Relaxed surfaces of CeRhIn (P-62m)

Miller indices refer to the conventional cell with roughly a = 7.6 Å, c = 4.0 Å. A slab's termination, or an adsorbate's site, needn't be the most stable one. Unless it was free, the lattice is the bulk crystal's, which may come from another functional.

A (10-11) slab (9 Ce, 9 In and 9 Rh atoms, net moment 6 μB), relaxed in RPBE with the first 11 atoms held:
27
Lattice="7.6675 0 0 3.8337 7.7674 0 0 0 25.6111" pbc="T T F"
Ce 9.923 7.521 10.931
In 5.736 3.136 11.235
Ce 6.089 6.519 11.539
In 0.966 1.706 12.103
Rh 3.834 1.244 12.383
Ce 3.157 4.182 12.958
Rh 7.667 4.182 12.958
Rh 3.834 7.119 13.532
In 8.633 6.657 13.812
Ce 6.089 1.845 14.376
In 5.736 5.227 14.68
In 5.637 0.845 7.825
Ce 6.125 4.389 8.264
In 4.687 7.381 8.567
Rh 7.437 6.974 9.141
Rh 7.551 2.087 9.412
Ce 3.061 2.039 9.549
Rh 4.001 4.946 10.034
In 8.723 4.588 10.225
Ce 2.36 0.956 15.06
Rh 3.712 3.589 15.753
In 8.544 3.905 15.808
Rh 4.87 0.226 16.383
Ce 3.195 6.448 16.379
Rh 7.227 1.748 17.004
In 6.894 6.254 17.396
Ce 5.354 3.028 17.628

A (10-11) slab (9 Ce, 9 In and 9 Rh atoms, net moment 5.8 μB), relaxed in RPBE with the first 13 atoms held:
27
Lattice="7.6675 0 0 3.8337 7.7674 0 0 0 25.6111" pbc="T T F"
In 5.637 0.845 6.575
Ce 6.125 4.389 7.014
In 4.687 7.381 7.317
Rh 7.437 6.974 7.891
Rh 7.551 2.087 8.162
Ce 3.061 2.039 8.299
Rh 4.001 4.946 8.784
In 8.723 4.588 8.975
Ce 9.923 7.521 9.681
In 5.736 3.136 9.985
Ce 6.089 6.519 10.289
In 0.966 1.706 10.853
Rh 3.834 1.244 11.133
Ce 3.093 4.229 11.666
Rh 7.728 4.158 11.747
Rh 3.827 7.139 12.259
In 8.592 6.651 12.626
Ce 6.098 1.839 13.012
In 5.759 5.236 13.385
Ce 2.365 0.987 13.806
Rh 3.723 3.619 14.469
In 8.554 3.91 14.581
Rh 4.844 0.281 15.104
Ce 3.212 6.464 15.11
Rh 7.224 1.737 15.696
In 6.908 6.276 16.116
Ce 5.368 3.041 16.315

A (10-11) slab (9 Ce, 9 In and 9 Rh atoms, net moment 5.9 μB), relaxed in RPBE with the first 14 atoms held:
27
Lattice="7.6675 0 0 3.8337 7.7674 0 0 0 25.6111" pbc="T T F"
Ce 5.354 3.028 6.733
In 6.894 6.254 6.965
Rh 7.227 1.748 7.357
Rh 4.87 0.226 7.979
Ce 3.195 6.448 7.982
Rh 3.712 3.589 8.608
In 8.544 3.905 8.554
Ce 2.36 0.956 9.301
In 5.736 5.227 9.681
Ce 6.089 1.845 9.985
In 8.633 6.657 10.549
Rh 3.834 7.119 10.829
Ce 3.157 4.182 11.403
Rh 7.667 4.182 11.403
Rh 3.803 1.229 11.991
In 0.952 1.709 12.259
Ce 6.116 6.453 12.809
In 5.74 3.067 13.07
Ce 9.924 7.508 13.383
In 8.749 4.566 14.153
Rh 4.026 4.893 14.304
Ce 3.075 1.995 14.789
Rh 7.537 2.068 14.948
Rh 7.432 6.934 15.204
In 4.687 7.344 15.76
Ce 6.121 4.329 16.061
In 5.638 0.778 16.514

A (10-11) slab with H added as an adsorbate (9 Ce, 1 H, 9 In and 9 Rh atoms, net moment 5.7 μB), relaxed in RPBE with the first 14 atoms held:
28
Lattice="7.6675 0 0 3.8337 7.7674 0 0 0 25.6111" pbc="T T F"
Ce 5.354 3.028 6.733
In 6.894 6.254 6.965
Rh 7.227 1.748 7.357
Rh 4.87 0.226 7.979
Ce 3.195 6.448 7.982
Rh 3.712 3.589 8.608
In 8.544 3.905 8.554
Ce 2.36 0.956 9.301
In 5.736 5.227 9.681
Ce 6.089 1.845 9.985
In 8.633 6.657 10.549
Rh 3.834 7.119 10.829
Ce 3.157 4.182 11.403
Rh 7.667 4.182 11.403
Rh 3.795 1.246 12.01
In 0.932 1.721 12.311
Ce 6.079 6.467 12.787
In 5.774 3.064 13.125
Ce 9.884 7.521 13.347
In 8.749 4.658 14.094
Rh 3.998 4.938 14.2
Ce 3.067 2.107 14.823
Rh 7.64 2.291 15.162
Rh 7.403 6.956 15.187
In 4.654 7.397 15.685
Ce 6.205 4.427 16.099
H 8.744 2.77 16.306
In 5.634 0.818 16.455

A (10-11) slab with H added as an adsorbate (9 Ce, 1 H, 9 In and 9 Rh atoms, net moment 5.6 μB), relaxed in RPBE with the first 13 atoms held:
28
Lattice="7.6675 0 0 3.8337 7.7674 0 0 0 25.6111" pbc="T T F"
In 5.637 0.845 6.575
Ce 6.125 4.389 7.014
In 4.687 7.381 7.317
Rh 7.437 6.974 7.891
Rh 7.551 2.087 8.162
Ce 3.061 2.039 8.299
Rh 4.001 4.946 8.784
In 8.723 4.588 8.975
Ce 9.923 7.521 9.681
In 5.736 3.136 9.985
Ce 6.089 6.519 10.289
In 0.966 1.706 10.853
Rh 3.834 1.244 11.133
Ce 3.092 4.217 11.675
Rh 7.755 4.163 11.745
Rh 3.83 7.139 12.273
In 8.593 6.658 12.659
Ce 6.142 1.835 13.057
In 5.769 5.218 13.344
Ce 2.326 0.967 13.758
Rh 3.839 3.483 14.437
In 8.662 3.888 14.604
Rh 4.916 0.419 15.115
Ce 3.271 6.451 15.059
Rh 7.274 1.781 15.756
In 7.042 6.296 15.969
Ce 5.49 3.272 16.317
H 6.198 0.615 16.567
